Relaxed structures: Y2NiAl4Ge2

Biaxial strain was applied to Y2NiAl4Ge2 in the (110) plane. Positive strain is tensile. The atoms and the rest of the lattice relaxed, so that the only stress is the imposed one.

Y2NiAl4Ge2 (I4/mmm), relaxed in r2SCAN (VASP):
{"group": "I4/mmm", "cell": {"a": 4.129, "c": 19.308}, "sites": [["Al", "8g", 0, 0.5, 0.067], ["Ge", "4e", 0, 0, 0.3387], ["Ni", "2a", 0, 0, 0], ["Y", "4e", 0, 0, 0.1861]]}

Y2NiAl4Ge2 (I4/mmm), -1.2% biaxial strain in the (110) plane, relaxed in r2SCAN (VASP):
{"group": "Fmmm", "cell": {"a": 5.77, "b": 5.873, "c": 19.075}, "sites": [["Al", "16j", 0.25, 0.25, 0.0673], ["Ge", "8i", 0, 0, 0.3387], ["Ni", "4a", 0, 0, 0], ["Y", "8i", 0, 0, 0.1862]]}

Y2NiAl4Ge2 (I4/mmm), -1.2% biaxial strain in the (110) plane, relaxed in PBEsol (VASP):
{"group": "Fmmm", "cell": {"a": 5.741, "b": 5.843, "c": 18.98}, "sites": [["Al", "16j", 0.25, 0.25, 0.0679], ["Ge", "8i", 0, 0, 0.3374], ["Ni", "4a", 0, 0, 0], ["Y", "8i", 0, 0, 0.1863]]}

Y2NiAl4Ge2 (I4/mmm), -2.4% biaxial strain in the (110) plane, relaxed in r2SCAN (VASP):
{"group": "Fmmm", "cell": {"a": 5.699, "b": 5.907, "c": 18.844}, "sites": [["Al", "16j", 0.25, 0.25, 0.0676], ["Ge", "8i", 0, 0, 0.3387], ["Ni", "4a", 0, 0, 0], ["Y", "8i", 0, 0, 0.1863]]}

Y2NiAl4Ge2 (I4/mmm), -2.4% biaxial strain in the (110) plane, relaxed in PBEsol (VASP):
{"group": "Fmmm", "cell": {"a": 5.671, "b": 5.879, "c": 18.749}, "sites": [["Al", "16j", 0.25, 0.25, 0.0682], ["Ge", "8i", 0, 0, 0.3374], ["Ni", "4a", 0, 0, 0], ["Y", "8i", 0, 0, 0.1863]]}

Y2NiAl4Ge2 (I4/mmm), -3.6% biaxial strain in the (110) plane, relaxed in r2SCAN (VASP):
{"group": "Fmmm", "cell": {"a": 5.629, "b": 5.947, "c": 18.612}, "sites": [["Al", "16j", 0.25, 0.25, 0.0679], ["Ge", "8i", 0, 0, 0.3388], ["Ni", "4a", 0, 0, 0], ["Y", "8i", 0, 0, 0.1863]]}

Y2NiAl4Ge2 (I4/mmm), -3.6% biaxial strain in the (110) plane, relaxed in PBEsol (VASP):
{"group": "Fmmm", "cell": {"a": 5.601, "b": 5.92, "c": 18.519}, "sites": [["Al", "16j", 0.25, 0.25, 0.0685], ["Ge", "8i", 0, 0, 0.3376], ["Ni", "4a", 0, 0, 0], ["Y", "8i", 0, 0, 0.1864]]}

Y2NiAl4Ge2 (I4/mmm), -3.6% biaxial strain in the (110) plane, other dimensions held, relaxed in r2SCAN (VASP):
{"group": "Fmmm", "cell": {"a": 5.629, "b": 5.84, "c": 18.612}, "sites": [["Al", "16j", 0.25, 0.25, 0.0679], ["Ge", "8i", 0, 0, 0.3387], ["Ni", "4a", 0, 0, 0], ["Y", "8i", 0, 0, 0.1867]]}

Y2NiAl4Ge2 (I4/mmm), -3.6% biaxial strain in the (110) plane, other dimensions held, relaxed in PBEsol (VASP):
{"group": "Fmmm", "cell": {"a": 5.601, "b": 5.81, "c": 18.519}, "sites": [["Al", "16j", 0.25, 0.25, 0.0685], ["Ge", "8i", 0, 0, 0.3375], ["Ni", "4a", 0, 0, 0], ["Y", "8i", 0, 0, 0.1867]]}
